Relaxed structures: Sr2AlTaO6

In Sr2AlTaO6, one Ta atom in 4 was replaced by Na, Pb or Bi. All runs used one cell of 40 atoms, in which the atoms and the lattice relaxed.

Na substituting for Ta in Sr2AlTaO6 (Fm-3m), 1 in 4, spin-polarized, relaxed in PBEsol:
{"group": "Pm-3m", "cell": {"a": 7.823}, "sites": [["Al", "1a", 0, 0, 0], ["Al", "3c", 0, 0.5, 0.5], ["Na", "1b", 0.5, 0.5, 0.5], ["O", "6e", 0, 0, 0.2465], ["O", "6f", 0.2286, 0.5, 0.5], ["O", "12h", 0, 0.2527, 0.5], ["Sr", "8g", 0.2595, 0.2595, 0.2595], ["Ta", "3d", 0, 0, 0.5]]}

Pb substituting for Ta in Sr2AlTaO6 (Fm-3m), 1 in 4, spin-polarized, relaxed in PBEsol:
40
Lattice="-0.0081 0.0088 7.8262 7.822 0.0081 -0.0081 0.0081 7.8259 0.0088" pbc="T T T"
Ta 3.905 0.007 0.002
Al 7.816 0.011 -0.002
O 1.915 0.053 0.048
O 7.773 1.933 0.041
Al 3.909 3.92 0.006
Ta 7.82 3.924 0.002
O 5.847 3.963 0.166
O 3.862 5.858 0.152
O 3.709 3.749 1.825
Sr 5.853 1.963 1.932
O 7.775 7.801 1.929
O 3.944 0.155 1.976
Sr 1.949 1.938 1.97
O 0.154 3.961 1.985
Sr 1.977 5.852 1.991
Sr 5.889 5.872 1.96
O 5.999 3.723 3.727
O 4.107 6.019 3.743
Al 3.901 0.011 3.915
Ta 7.812 0.015 3.911
O 0.159 1.981 3.887
Pb 3.905 3.924 3.919
Al 7.816 3.928 3.915
O 1.972 7.671 3.877
O 5.839 0.178 3.962
O 7.652 5.868 3.952
O 3.703 1.829 4.096
O 1.811 4.126 4.112
Sr 5.833 1.996 5.848
O 0.036 0.047 5.91
Sr 1.921 1.977 5.879
O 7.656 3.888 5.854
Sr 1.957 5.886 5.907
Sr 5.862 5.911 5.869
O 3.867 7.693 5.863
O 4.102 4.099 6.014
O 3.949 1.99 7.687
O 1.963 3.885 7.673
O 0.038 5.915 7.797
O 5.895 7.795 7.791

Bi substituting for Ta in Sr2AlTaO6 (Fm-3m), 1 in 4, relaxed in PBEsol:
40
Lattice="0.0143 -0.0086 7.8117 7.812 0.0112 0.0143 0.0112 7.7939 -0.0086" pbc="T T T"
O 1.928 7.739 0.019
O 0.061 1.915 0.053
O 5.836 3.843 0.126
O 3.966 5.828 0.194
Sr 1.903 1.928 1.94
O 3.761 3.642 1.859
Sr 1.923 5.858 1.885
Sr 5.881 5.902 1.925
O 7.8 7.742 1.921
O 3.939 0.196 1.981
Sr 5.858 1.957 1.959
O 0.134 3.954 1.97
O 5.963 4.157 3.747
O 3.669 5.942 3.666
O 7.625 1.983 3.849
Al 3.911 0.003 3.909
Ta 7.817 0.009 3.917
O 1.982 0.196 3.885
Bi 3.916 3.9 3.905
Al 7.822 3.906 3.912
O 5.851 7.605 3.925
O 0.208 5.818 3.961
O 4.164 1.859 4.144
O 1.87 3.644 4.063
O 7.698 3.846 5.84
O 3.893 7.605 5.829
O 0.033 0.059 5.889
Sr 1.951 1.899 5.885
Sr 5.91 1.943 5.926
Sr 1.975 5.843 5.851
Sr 5.93 5.872 5.871
O 4.072 4.159 5.952
O 3.867 1.973 7.616
O 1.996 3.958 7.684
Ta 3.918 -0.001 7.815
Al 7.824 0.005 7.822
O 5.905 0.061 7.791
Al 3.923 3.896 7.811
Ta 7.829 3.902 7.818
O 7.771 5.886 7.757
